Relaxed structures: I-42m Cu2HgSiTe4(001) on C2/c Li3TaO4(001)

1 cell of Cu2HgSiTe4(001) on 1 of Li3TaO4(001), with [100] along [1-10]; the film is strained by −2.3% and −2.6% in the plane and +3.3% along its normal. The learned potential PET-MAD placed the film on the substrate, for up to three pairs of terminations. DFT then relaxed up to 6 Å on each side of the interface, with the rest of the substrate held and the rest of the film rigid, and the same atoms of each slab alone.

The interface (8 Cu, 4 Hg, 30 Li, 40 O, 4 Si, 10 Ta and 16 Te atoms), relaxed in r2SCAN+rVV10:
112
Lattice="5.9714 0 0 -0.0198 5.9714 0 0 0 57.6" pbc="T T F"
O 5.022 3.635 7.029
O 2.512 0.967 7.073
Li 0.892 2.075 7.234
Li 0.328 5.115 7.31
Li 3.65 5.215 7.281
O 5.27 0.812 7.439
Ta 3.943 2.138 7.503
O 2.321 3.66 7.516
Li 2.145 0.743 9.355
O 3.717 2.321 9.385
Ta 2.016 3.764 9.414
O 0.756 5.145 9.373
Li 5.519 0.715 9.454
O 0.841 2.291 9.508
O 3.627 5.139 9.545
Li 5.196 3.753 9.599
O 2.339 3.819 11.411
O 5.167 0.674 11.451
Li 0.757 1.998 11.498
Li 3.7 2.259 11.451
Ta 3.711 5.429 11.508
O 2.316 0.697 11.567
O 5.144 3.833 11.606
Li 0.726 5.319 11.616
O 0.669 2.297 13.514
Li 2.236 3.648 13.481
O 3.798 5.127 13.471
Li 2.231 1.005 13.569
O 3.792 2.3 13.617
Ta 5.217 3.532 13.561
Li 5.233 0.734 13.664
O 0.639 5.145 13.66
O 5.298 3.829 15.527
Li 3.733 5.22 15.522
O 2.183 0.684 15.569
Li 3.472 2.25 15.618
Ta 0.935 5.227 15.626
O 5.327 0.669 15.715
Li 0.829 2.236 15.706
O 2.175 3.807 15.673
O 3.781 2.169 17.629
Li 5.127 3.74 17.596
O 0.63 5.307 17.586
Ta 5.021 0.749 17.676
Li 2.484 3.726 17.684
O 3.774 5.292 17.732
Li 2.223 0.756 17.779
O 0.658 2.147 17.775
O 5.318 0.831 19.642
Li 0.723 5.242 19.638
Ta 0.74 2.444 19.741
O 2.164 3.676 19.685
Li 3.725 4.971 19.733
O 2.158 0.849 19.831
Li 3.72 2.328 19.821
O 5.287 3.679 19.788
Li 5.228 0.659 21.7
O 0.814 2.141 21.697
O 3.635 5.283 21.749
Ta 2.235 0.551 21.792
Li 5.2 3.962 21.802
O 0.795 5.289 21.849
O 3.625 2.161 21.901
Li 2.232 3.714 21.875
O 2.315 0.849 23.757
Li 0.769 2.226 23.845
O 5.154 3.648 23.801
Li 0.483 5.223 23.844
O 5.175 0.796 23.913
Ta 3.945 2.203 23.881
Li 3.811 5.202 23.895
O 2.29 3.658 23.953
Li 2.167 0.778 25.817
O 3.638 2.316 25.806
Li 5.214 3.774 25.927
Ta 2.163 3.893 25.861
O 0.796 5.165 25.852
Li 5.234 0.481 25.951
O 3.632 5.104 25.953
O 0.882 2.364 26.065
Cu 0.978 2.34 28.012
Te 5.482 0.556 28.983
Te 2.465 4.035 29.071
Hg 3.955 2.19 30.639
Si 0.899 5.263 30.645
Te 2.28 0.672 32.281
Te 5.495 3.885 32.271
Cu 0.909 2.287 33.666
Cu 3.884 5.272 33.67
Te 5.275 0.917 35.078
Te 2.523 3.648 35.079
Si 3.896 2.28 36.714
Hg 0.901 5.265 36.716
Te 2.53 0.912 38.354
Te 5.253 3.655 38.356
Cu 0.909 2.286 39.761
Cu 3.885 5.272 39.758
Te 5.519 0.662 41.17
Te 2.28 3.903 41.17
Hg 3.896 2.279 42.808
Si 0.901 5.266 42.805
Te 2.278 0.669 44.448
Te 5.505 3.897 44.446
Cu 0.909 2.287 45.849
Cu 3.884 5.272 45.853
Te 5.285 0.883 47.261
Te 2.506 3.687 47.26
Si 3.895 2.283 48.851
Hg 0.899 5.268 49.016
Te 2.382 1.176 50.551
Te 5.39 3.406 50.553
Cu 3.86 5.265 50.605

The strained slab of I-42m Cu2HgSiTe4(001) alone (8 Cu, 4 Hg, 4 Si and 16 Te atoms), relaxed in r2SCAN+rVV10:
32
Lattice="5.9714 0 0 -0.0198 5.9714 0 0 0 35.84" pbc="T T F"
Te 5.356 0.435 7.126
Cu 0.894 2.294 7.071
Te 2.406 4.15 7.126
Hg 3.873 2.286 8.696
Si 0.882 5.273 8.823
Te 2.279 0.703 10.429
Te 5.474 3.87 10.426
Cu 0.891 2.288 11.821
Cu 3.867 5.273 11.825
Te 5.258 0.918 13.234
Te 2.506 3.649 13.234
Si 3.879 2.281 14.869
Hg 0.883 5.266 14.872
Te 2.512 0.913 16.509
Te 5.236 3.656 16.511
Cu 0.891 2.287 17.916
Cu 3.867 5.274 17.913
Te 5.501 0.663 19.326
Te 2.262 3.904 19.325
Hg 3.879 2.28 20.963
Si 0.883 5.267 20.961
Te 2.26 0.67 22.603
Te 5.488 3.899 22.601
Cu 0.891 2.288 24.004
Cu 3.867 5.273 24.008
Te 5.268 0.884 25.417
Te 2.489 3.688 25.415
Si 3.877 2.284 27.007
Hg 0.882 5.269 27.171
Te 2.365 1.177 28.706
Te 5.373 3.407 28.708
Cu 3.843 5.266 28.761

The interface (8 Cu, 4 Hg, 30 Li, 40 O, 4 Si, 10 Ta and 16 Te atoms), relaxed in r2SCAN+rVV10:
112
Lattice="5.9714 0 0 -0.0198 5.9714 0 0 0 57.6" pbc="T T F"
O 3.631 5.465 6.984
O 0.967 1.978 7.059
Li 5.227 0.831 7.19
Li 2.076 3.593 7.279
Li 5.08 4.143 7.29
O 0.797 5.197 7.423
Ta 2.146 0.547 7.479
O 3.642 2.212 7.499
Li 0.748 2.277 9.312
O 2.333 0.769 9.363
Ta 3.948 2.307 9.396
O 5.16 3.726 9.358
Li 0.451 5.229 9.433
O 5.179 0.869 9.48
O 2.318 3.642 9.527
Li 3.829 5.284 9.606
Li 2.15 0.758 11.432
O 3.622 2.334 11.392
O 0.794 5.15 11.436
Li 5.468 0.767 11.483
Ta 2.029 3.725 11.488
O 0.797 2.309 11.553
Li 5.204 3.742 11.602
O 3.643 5.137 11.592
Li 3.721 2.259 13.449
O 5.162 0.693 13.496
Li 0.752 1.988 13.545
O 2.324 3.819 13.454
O 2.313 0.696 13.6
O 5.136 3.837 13.642
Li 0.727 5.316 13.633
Ta 3.718 5.433 13.552
Li 2.236 3.648 15.523
O 3.798 5.127 15.513
Li 2.231 1.005 15.611
O 0.669 2.297 15.556
Ta 5.217 3.532 15.603
Li 5.233 0.734 15.706
O 3.792 2.3 15.659
O 0.639 5.145 15.702
O 2.183 0.684 17.612
O 5.298 3.829 17.569
Li 3.733 5.22 17.565
Li 0.829 2.236 17.748
Li 3.472 2.25 17.66
O 2.175 3.807 17.715
Ta 0.935 5.227 17.668
O 5.327 0.669 17.758
Li 5.127 3.74 19.638
O 0.63 5.307 19.629
Ta 5.021 0.749 19.718
O 3.781 2.169 19.671
Li 2.484 3.726 19.726
Li 2.223 0.756 19.822
O 0.658 2.147 19.817
O 3.774 5.292 19.775
O 5.313 0.83 21.685
O 2.158 3.68 21.73
Li 0.721 5.241 21.68
Li 3.718 2.325 21.835
Ta 0.742 2.438 21.783
O 5.289 3.674 21.831
Li 3.715 4.994 21.782
O 2.157 0.861 21.884
O 0.835 2.152 23.749
Li 5.203 0.669 23.785
Li 5.195 4.025 23.825
O 3.614 5.286 23.774
Ta 2.197 0.532 23.872
O 3.653 2.203 23.938
Li 2.22 3.729 23.852
O 0.774 5.274 23.906
O 2.324 0.829 25.779
Ta 3.917 2.325 25.825
O 5.162 3.714 25.773
Li 0.812 2.304 25.896
O 5.113 0.869 26.018
Li 0.363 5.314 25.964
Li 3.711 5.243 26.085
O 2.429 3.486 26.308
Cu 1.769 3.922 28.123
Te 5.656 2.887 28.988
Te 3.168 5.791 29.047
Hg 1.454 1.395 30.601
Si 4.469 4.379 30.669
Te 3.09 2.974 32.273
Te 5.858 5.733 32.291
Cu 4.487 1.37 33.676
Cu 1.492 4.356 33.673
Te 2.868 0.003 35.086
Te 0.128 2.746 35.085
Si 1.496 1.372 36.721
Hg 4.47 4.357 36.723
Te 0.132 0.001 38.361
Te 2.865 2.733 38.363
Cu 4.488 1.37 39.764
Cu 1.492 4.356 39.768
Te 5.843 2.989 41.177
Te 3.104 5.732 41.177
Hg 1.494 1.372 42.815
Si 4.471 4.357 42.812
Te 3.108 2.986 44.453
Te 5.841 5.719 44.455
Cu 4.487 1.37 45.86
Cu 1.492 4.356 45.856
Te 0.093 2.756 47.268
Te 2.887 5.958 47.267
Si 1.498 1.37 48.858
Hg 4.474 4.356 49.023
Cu 4.48 1.345 50.612
Te 2.617 2.87 50.56
Te 0.376 5.825 50.558
